Relaxed structures from a DFT study of the etch step *Al + *NH2 + HF(g) → *Al-F + NH3(g) (HF turning NH2 into NH3) on AlN(10-10), with one NH2 on each top Al and one H on each top N

They can include metastable forms, forms that only their symmetry keeps from distorting, and reference structures, such as a clean host or a free molecule. Many lattices were held, and may come from another functional. Learned potentials proposed many of the starting structures, and made any amorphous part.

A slab (48 Al, 1 F, 37 H and 60 N atoms), relaxed in r2SCAN+rVV10 with the first 72 atoms held:
146
Lattice="10.556 0 0 -4.6852 8.7729 0 0 0 30" pbc="T T F"
H 1.182 0.505 6
H 3.919 1.971 6
H 6.657 3.428 6
H -1.161 4.895 6
H 1.577 6.352 6
H 4.315 7.818 6
H 2.739 0.37 6.476
H 5.476 1.83 6.475
H 8.215 3.294 6.476
H 0.396 4.754 6.475
H 3.135 6.218 6.476
H 5.872 7.679 6.476
N 1.778 0.233 6.77
N 4.515 1.695 6.77
N 7.253 3.156 6.771
N -0.566 4.62 6.77
N 2.173 6.081 6.771
N 4.91 7.544 6.77
H 8.093 1.277 7.665
H 0.274 2.738 7.665
H 3.012 4.201 7.665
H 5.75 5.662 7.665
H -2.068 7.125 7.665
H 0.67 8.586 7.665
Al 1.391 0.721 8.49
Al 4.128 2.183 8.49
Al 6.866 3.645 8.49
Al -0.952 5.107 8.49
Al 1.786 6.569 8.49
Al 4.524 8.031 8.49
N 8.298 0.921 8.607
N 0.48 2.384 8.607
N 3.218 3.846 8.607
N 5.956 5.308 8.607
N -1.863 6.77 8.607
N 0.875 8.232 8.607
N 3.023 0.95 9.423
N 5.761 2.412 9.423
N -2.057 3.875 9.423
N 0.681 5.337 9.423
N 3.418 6.799 9.423
N -4.4 8.261 9.423
Al 6.633 0.752 9.457
Al 9.371 2.214 9.457
Al 1.553 3.676 9.457
Al 4.29 5.138 9.457
Al 7.028 6.6 9.457
Al -0.79 8.062 9.457
Al 0.003 0.001 11.213
N 6.924 0.212 11.232
Al 2.741 1.463 11.213
N -0.894 1.674 11.232
Al 5.479 2.925 11.213
N 1.843 3.136 11.232
Al -2.339 4.387 11.213
N 4.581 4.598 11.232
Al 0.398 5.849 11.213
N -3.237 6.06 11.232
Al 3.136 7.311 11.213
N -0.499 7.522 11.232
Al 5.278 0.001 12.131
N 1.648 0.213 12.116
Al 8.016 1.463 12.131
N 4.386 1.676 12.116
Al 0.198 2.925 12.131
N 7.124 3.138 12.116
Al 2.936 4.387 12.131
N -0.694 4.6 12.116
Al 5.673 5.849 12.131
N 2.043 6.062 12.116
Al -2.145 7.311 12.131
N 4.781 7.524 12.116
Al 1.37 0.732 13.902
N 8.294 0.941 13.916
Al 4.109 2.195 13.907
N 0.477 2.407 13.917
Al 6.843 3.656 13.904
N 3.216 3.869 13.919
Al -0.972 5.117 13.906
N 5.951 5.329 13.918
Al 1.763 6.58 13.905
N -1.865 6.791 13.92
Al 4.502 8.04 13.904
N 0.871 8.255 13.918
Al 6.648 0.736 14.817
N 3.017 0.938 14.801
Al -1.172 2.194 14.815
N 5.754 2.41 14.811
Al 1.569 3.66 14.816
N 8.487 3.866 14.794
Al 4.309 5.118 14.825
N 0.672 5.335 14.81
Al -3.511 6.573 14.817
N 3.408 6.789 14.801
Al -0.771 8.04 14.817
N -4.402 8.248 14.796
Al 10.536 0.019 16.566
N 6.921 0.214 16.601
Al 2.728 1.488 16.57
N -0.889 1.672 16.595
Al 5.471 2.955 16.593
N 1.858 3.142 16.598
Al -2.345 4.39 16.578
N 4.594 4.612 16.616
Al 0.373 5.863 16.593
N -3.226 6.054 16.611
Al 3.122 7.335 16.572
N -0.499 7.532 16.619
N 1.651 0.195 17.427
N 4.386 1.662 17.422
N 7.138 3.105 17.434
N -0.682 4.57 17.401
N 2.046 6.048 17.432
N 4.783 7.506 17.405
Al 5.294 0.009 17.529
Al 8.04 1.431 17.541
Al 0.218 2.91 17.515
Al 2.957 4.368 17.538
Al -2.147 7.303 17.493
Al 5.691 5.856 17.56
H 4.563 7.899 18.338
H 1.407 0.557 18.36
H 4.167 2.053 18.353
H 7.086 3.429 18.409
H -0.97 4.668 18.405
H 1.888 6.327 18.403
N 8.405 0.827 19.226
N 0.519 2.416 19.249
N 3.343 3.863 19.251
N 5.994 5.569 19.316
N -1.806 6.966 19.348
N 0.771 8.386 19.321
H 9.305 1.144 19.582
H 1.465 2.495 19.606
H 4.249 4.206 19.571
H -1.832 5.912 19.599
H -0.874 7.354 19.592
F -1.932 4.452 19.748
H 6.803 5.1 19.717
H 1.672 8.076 19.669
H -0.103 2.847 19.929
H -2.511 7.393 19.943
H 5.169 0.354 19.954
H 7.729 0.982 19.964
H 2.683 3.999 20.006
H 5.442 5.993 20.049

A slab (48 Al, 1 F, 37 H and 60 N atoms), relaxed in r2SCAN+rVV10 with the first 72 atoms held:
146
Lattice="10.556 0 0 -4.6852 8.7729 0 0 0 30" pbc="T T F"
H 1.182 0.505 6
H 3.919 1.971 6
H 6.657 3.428 6
H -1.161 4.895 6
H 1.577 6.352 6
H 4.315 7.818 6
H 2.739 0.37 6.476
H 5.476 1.83 6.475
H 8.215 3.294 6.476
H 0.396 4.754 6.475
H 3.135 6.218 6.476
H 5.872 7.679 6.476
N 1.778 0.233 6.77
N 4.515 1.695 6.77
N 7.253 3.156 6.771
N -0.566 4.62 6.77
N 2.173 6.081 6.771
N 4.91 7.544 6.77
H 8.093 1.277 7.665
H 0.274 2.738 7.665
H 3.012 4.201 7.665
H 5.75 5.662 7.665
H -2.068 7.125 7.665
H 0.67 8.586 7.665
Al 1.391 0.721 8.49
Al 4.128 2.183 8.49
Al 6.866 3.645 8.49
Al -0.952 5.107 8.49
Al 1.786 6.569 8.49
Al 4.524 8.031 8.49
N 8.298 0.921 8.607
N 0.48 2.384 8.607
N 3.218 3.846 8.607
N 5.956 5.308 8.607
N -1.863 6.77 8.607
N 0.875 8.232 8.607
N 3.023 0.95 9.423
N 5.761 2.412 9.423
N -2.057 3.875 9.423
N 0.681 5.337 9.423
N 3.418 6.799 9.423
N -4.4 8.261 9.423
Al 6.633 0.752 9.457
Al 9.371 2.214 9.457
Al 1.553 3.676 9.457
Al 4.29 5.138 9.457
Al 7.028 6.6 9.457
Al -0.79 8.062 9.457
Al 0.003 0.001 11.213
N 6.924 0.212 11.232
Al 2.741 1.463 11.213
N -0.894 1.674 11.232
Al 5.479 2.925 11.213
N 1.843 3.136 11.232
Al -2.339 4.387 11.213
N 4.581 4.598 11.232
Al 0.398 5.849 11.213
N -3.237 6.06 11.232
Al 3.136 7.311 11.213
N -0.499 7.522 11.232
Al 5.278 0.001 12.131
N 1.648 0.213 12.116
Al 8.016 1.463 12.131
N 4.386 1.676 12.116
Al 0.198 2.925 12.131
N 7.124 3.138 12.116
Al 2.936 4.387 12.131
N -0.694 4.6 12.116
Al 5.673 5.849 12.131
N 2.043 6.062 12.116
Al -2.145 7.311 12.131
N 4.781 7.524 12.116
Al 1.368 0.734 13.905
N 8.295 0.944 13.921
Al 4.108 2.195 13.905
N 0.476 2.406 13.919
Al 6.845 3.655 13.903
N 3.215 3.868 13.92
Al -0.973 5.117 13.903
N 5.95 5.329 13.917
Al 1.768 6.579 13.904
N -1.868 6.791 13.917
Al 4.504 8.044 13.908
N 0.875 8.254 13.917
Al 6.649 0.733 14.823
N 3.013 0.941 14.8
Al -1.167 2.192 14.824
N 5.755 2.406 14.798
Al 1.57 3.652 14.821
N -2.063 3.866 14.801
Al 4.306 5.119 14.825
N 0.674 5.326 14.797
Al 7.038 6.581 14.809
N 3.412 6.793 14.801
Al -0.772 8.045 14.805
N -4.405 8.258 14.813
Al -0.015 0.028 16.594
N 6.924 0.215 16.614
Al 2.733 1.484 16.579
N -0.887 1.686 16.618
Al 5.463 2.944 16.575
N 1.847 3.134 16.609
Al 8.194 4.4 16.572
N 4.593 4.606 16.612
Al 0.394 5.868 16.568
N 7.319 6.06 16.596
Al 3.12 7.33 16.579
N -0.493 7.522 16.59
N 1.666 0.183 17.442
N 4.402 1.641 17.407
N 7.128 3.117 17.424
N -0.699 4.595 17.418
N 2.058 6.022 17.412
N 4.783 7.507 17.423
Al 8.028 1.447 17.546
Al 0.216 2.929 17.548
Al 5.686 5.844 17.543
Al -2.13 7.293 17.455
Al 0.605 8.75 17.539
Al 2.961 4.357 17.553
H 4.177 2.042 18.334
H 1.852 6.398 18.348
H 1.574 0.459 18.43
H 6.92 3.482 18.365
H -0.851 4.926 18.374
H 4.566 7.872 18.363
F -1.84 6.818 19.067
N 3.382 3.81 19.227
N 8.343 0.903 19.263
N 0.463 2.655 19.316
N 6.087 5.389 19.27
N 0.817 8.195 19.255
H 9.224 1.262 19.626
H 6.986 5.716 19.608
H 4.267 4.011 19.673
H 0.156 7.594 19.728
H 1.133 2.029 19.752
H 1.666 8.277 19.795
H 2.662 3.616 19.908
H 7.642 1.059 19.978
H -0.119 3.075 20.029
H 5.411 5.602 19.996
H 3.57 0.6 20.231
N 2.591 0.588 20.518
H -2.318 8.381 20.67
H 2.55 1.051 21.422

A slab (48 Al, 1 F, 34 H and 59 N atoms), relaxed in r2SCAN+rVV10 with the first 72 atoms held:
142
Lattice="10.556 0 0 -4.6852 8.7729 0 0 0 30" pbc="T T F"
H 1.182 0.505 6
H 3.919 1.971 6
H 6.657 3.428 6
H -1.161 4.895 6
H 1.577 6.352 6
H 4.315 7.818 6
H 2.739 0.37 6.476
H 5.476 1.83 6.475
H 8.215 3.294 6.476
H 0.396 4.754 6.475
H 3.135 6.218 6.476
H 5.872 7.679 6.476
N 1.778 0.233 6.77
N 4.515 1.695 6.77
N 7.253 3.156 6.771
N -0.566 4.62 6.77
N 2.173 6.081 6.771
N 4.91 7.544 6.77
H 8.093 1.277 7.665
H 0.274 2.738 7.665
H 3.012 4.201 7.665
H 5.75 5.662 7.665
H -2.068 7.125 7.665
H 0.67 8.586 7.665
Al 1.391 0.721 8.49
Al 4.128 2.183 8.49
Al 6.866 3.645 8.49
Al -0.952 5.107 8.49
Al 1.786 6.569 8.49
Al 4.524 8.031 8.49
N 8.298 0.921 8.607
N 0.48 2.384 8.607
N 3.218 3.846 8.607
N 5.956 5.308 8.607
N -1.863 6.77 8.607
N 0.875 8.232 8.607
N 3.023 0.95 9.423
N 5.761 2.412 9.423
N -2.057 3.875 9.423
N 0.681 5.337 9.423
N 3.418 6.799 9.423
N -4.4 8.261 9.423
Al 6.633 0.752 9.457
Al 9.371 2.214 9.457
Al 1.553 3.676 9.457
Al 4.29 5.138 9.457
Al 7.028 6.6 9.457
Al -0.79 8.062 9.457
Al 0.003 0.001 11.213
N 6.924 0.212 11.232
Al 2.741 1.463 11.213
N -0.894 1.674 11.232
Al 5.479 2.925 11.213
N 1.843 3.136 11.232
Al -2.339 4.387 11.213
N 4.581 4.598 11.232
Al 0.398 5.849 11.213
N -3.237 6.06 11.232
Al 3.136 7.311 11.213
N -0.499 7.522 11.232
Al 5.278 0.001 12.131
N 1.648 0.213 12.116
Al 8.016 1.463 12.131
N 4.386 1.676 12.116
Al 0.198 2.925 12.131
N 7.124 3.138 12.116
Al 2.936 4.387 12.131
N -0.694 4.6 12.116
Al 5.673 5.849 12.131
N 2.043 6.062 12.116
Al -2.145 7.311 12.131
N 4.781 7.524 12.116
Al 1.369 0.733 13.904
N 8.294 0.945 13.92
Al 4.108 2.196 13.905
N 0.477 2.406 13.919
Al 6.845 3.655 13.905
N 3.215 3.869 13.92
Al -0.974 5.118 13.903
N 5.951 5.329 13.917
Al 1.766 6.579 13.905
N -1.867 6.792 13.916
Al 4.502 8.043 13.905
N 0.874 8.255 13.917
Al 6.649 0.732 14.823
N 3.015 0.943 14.801
Al -1.168 2.193 14.821
N 5.753 2.405 14.803
Al 1.57 3.655 14.821
N -2.064 3.867 14.804
Al 4.307 5.119 14.824
N 0.671 5.327 14.799
Al 7.041 6.579 14.812
N 3.412 6.793 14.8
Al -0.773 8.045 14.808
N -4.406 8.254 14.804
Al 10.542 0.023 16.58
N 6.926 0.219 16.613
Al 2.731 1.486 16.578
N -0.887 1.682 16.612
Al 5.464 2.943 16.58
N 1.853 3.142 16.61
Al 8.198 4.402 16.578
N 4.594 4.604 16.613
Al 0.388 5.869 16.573
N -3.233 6.061 16.6
Al 3.117 7.331 16.577
N -0.497 7.525 16.592
N 1.662 0.185 17.428
N 4.397 1.646 17.424
N 7.128 3.115 17.427
N -0.693 4.584 17.43
N 2.051 6.031 17.41
N 4.785 7.505 17.42
Al 8.033 1.45 17.544
Al 0.22 2.913 17.541
Al 2.959 4.38 17.545
Al 5.692 5.841 17.546
Al -2.133 7.302 17.475
Al 0.608 8.746 17.541
H 1.822 6.443 18.333
H 1.452 0.534 18.375
H 4.186 1.985 18.373
H 6.927 3.487 18.368
H -0.847 4.916 18.387
H 4.569 7.851 18.366
F -1.846 6.848 19.081
N 0.892 8.124 19.22
N 8.372 0.949 19.265
N 0.599 2.417 19.255
N 3.341 3.886 19.262
N 6.097 5.37 19.267
H 9.324 1.058 19.598
H 1.553 2.568 19.57
H 4.305 3.965 19.568
H 6.992 5.709 19.609
H 0.13 7.831 19.817
H 1.689 8.4 19.777
H 7.752 1.207 20.023
H -0.019 2.623 20.029
H 2.754 4.172 20.036
H 5.42 5.575 19.994
